Relaxed surfaces of PtW (Pmma)

Miller indices refer to the conventional cell with roughly a = 4.5 Å, b = 2.8 Å, c = 4.9 Å. A slab's termination, or an adsorbate's site, needn't be the most stable one. Unless it was free, the lattice is the bulk crystal's, which may come from another functional.

A (001) slab (4 Pt and 4 W atoms), relaxed in r2SCAN:
8
Lattice="2.7401 0 0 0 4.4855 0 0 0 23.0524" pbc="T T F"
Pt 1.37 1.121 7.533
W 0 3.364 8.195
W 0 1.121 9.852
Pt 1.37 3.364 10.706
Pt 1.37 1.121 12.346
W 0 3.364 13.2
W 0 1.121 14.857
Pt 1.37 3.364 15.52

A (001) slab with H2O added as an adsorbate (2 H, 1 O, 16 Pt and 16 W atoms), relaxed in r2SCAN with the first 16 atoms held:
35
Lattice="5.4802 4.4855 0 -5.4802 4.4855 0 0 0 23.0524" pbc="T T F"
Pt -1.37 1.121 6.283
Pt 1.37 1.121 6.283
Pt -1.37 5.607 6.283
Pt 1.37 5.607 6.283
W -2.74 3.364 6.945
W 0 3.364 6.945
W 2.74 3.364 6.945
W 0 7.85 6.945
W 0 1.121 8.602
W -2.74 5.607 8.602
W 0 5.607 8.602
W 2.74 5.607 8.602
Pt -4.11 3.364 9.456
Pt -1.37 3.364 9.456
Pt 1.37 3.364 9.456
Pt 4.11 3.364 9.456
Pt -4.108 5.607 11.097
Pt -1.374 5.607 11.093
Pt 1.375 5.607 11.104
Pt 4.106 5.607 11.102
W -0.001 3.365 11.929
W -0.001 7.849 11.929
W -2.737 3.351 11.959
W 2.743 3.378 11.959
W -0.029 1.121 13.588
W -2.74 5.607 13.604
W 0.022 5.607 13.591
W 2.725 5.607 13.712
Pt 1.357 3.321 14.263
Pt -4.124 3.407 14.263
Pt -1.36 3.409 14.265
Pt -1.36 7.805 14.265
O 2.713 5.604 16.075
H -2.24 1.906 16.297
H 3.28 4.843 16.29

A (001) slab with H2O added as an adsorbate (2 H, 1 O, 16 Pt and 16 W atoms), relaxed in r2SCAN with the first 16 atoms held:
35
Lattice="5.4802 4.4855 0 -5.4802 4.4855 0 0 0 23.0524" pbc="T T F"
Pt -1.37 1.121 6.283
Pt 1.37 1.121 6.283
Pt -1.37 5.607 6.283
Pt 1.37 5.607 6.283
W -2.74 3.364 6.945
W 0 3.364 6.945
W 2.74 3.364 6.945
W 0 7.85 6.945
W 0 1.121 8.602
W -2.74 5.607 8.602
W 0 5.607 8.602
W 2.74 5.607 8.602
Pt -4.11 3.364 9.456
Pt -1.37 3.364 9.456
Pt 1.37 3.364 9.456
Pt 4.11 3.364 9.456
Pt -1.37 1.121 11.101
Pt -4.11 5.604 11.101
Pt -1.37 5.607 11.101
Pt 1.37 5.61 11.101
W 0.001 3.364 11.942
W 2.739 3.364 11.942
W -2.753 3.364 11.957
W 0.013 7.849 11.957
W -0.005 1.14 13.602
W -2.735 5.625 13.602
W -0.005 5.589 13.602
W 2.745 5.589 13.602
Pt -4.11 3.364 14.281
Pt -1.366 3.364 14.267
Pt 1.37 3.364 14.283
Pt 4.107 3.364 14.267
O -4.11 3.385 16.738
H -4.11 4.176 17.283
H 1.37 7.099 17.311

A (001) slab with NH3 added as an adsorbate (3 H, 1 N, 16 Pt and 16 W atoms), relaxed in r2SCAN with the first 16 atoms held:
36
Lattice="5.4802 4.4855 0 -5.4802 4.4855 0 0 0 23.0524" pbc="T T F"
Pt -1.37 1.121 6.283
Pt 1.37 1.121 6.283
Pt -1.37 5.607 6.283
Pt 1.37 5.607 6.283
W -2.74 3.364 6.945
W 0 3.364 6.945
W 2.74 3.364 6.945
W 0 7.85 6.945
W 0 1.121 8.602
W -2.74 5.607 8.602
W 0 5.607 8.602
W 2.74 5.607 8.602
Pt -4.11 3.364 9.456
Pt -1.37 3.364 9.456
Pt 1.37 3.364 9.456
Pt 4.11 3.364 9.456
Pt -1.37 1.121 11.104
Pt 1.37 1.124 11.101
Pt -1.37 5.607 11.104
Pt 1.37 5.604 11.101
W -2.745 3.364 11.94
W 0.005 7.85 11.94
W 0.026 3.364 11.961
W 2.714 3.364 11.961
W -0.005 1.103 13.6
W -2.735 5.589 13.6
W -0.006 5.627 13.599
W 2.746 5.627 13.599
Pt -1.378 3.365 14.268
Pt 1.37 3.364 14.33
Pt 1.37 7.848 14.282
Pt -1.362 7.85 14.268
N 1.37 3.389 16.591
H 0.544 2.914 16.935
H 2.196 2.914 16.935
H 1.37 4.346 16.923

A (001) slab with NH3 added as an adsorbate (3 H, 1 N, 16 Pt and 16 W atoms), relaxed in r2SCAN with the first 16 atoms held:
36
Lattice="5.4802 4.4855 0 -5.4802 4.4855 0 0 0 23.0524" pbc="T T F"
Pt -1.37 1.121 6.283
Pt 1.37 1.121 6.283
Pt -1.37 5.607 6.283
Pt 1.37 5.607 6.283
W -2.74 3.364 6.945
W 0 3.364 6.945
W 2.74 3.364 6.945
W 0 7.85 6.945
W 0 1.121 8.602
W -2.74 5.607 8.602
W 0 5.607 8.602
W 2.74 5.607 8.602
Pt -4.11 3.364 9.456
Pt -1.37 3.364 9.456
Pt 1.37 3.364 9.456
Pt 4.11 3.364 9.456
Pt -4.107 5.607 11.096
Pt -1.373 5.607 11.096
Pt 1.375 5.607 11.101
Pt 4.106 5.607 11.101
W 0 3.364 11.927
W 0 7.85 11.927
W -2.74 3.347 11.959
W 2.74 3.381 11.961
W -0.033 1.12 13.583
W -2.74 5.608 13.602
W 0.033 5.605 13.583
W 2.74 5.604 13.75
Pt 1.353 3.308 14.266
Pt -4.126 3.418 14.263
Pt -1.355 3.418 14.263
Pt -1.353 7.793 14.266
N 2.74 5.589 16.057
H -1.915 1.578 16.413
H 2.74 4.633 16.41
H 1.915 6.063 16.413
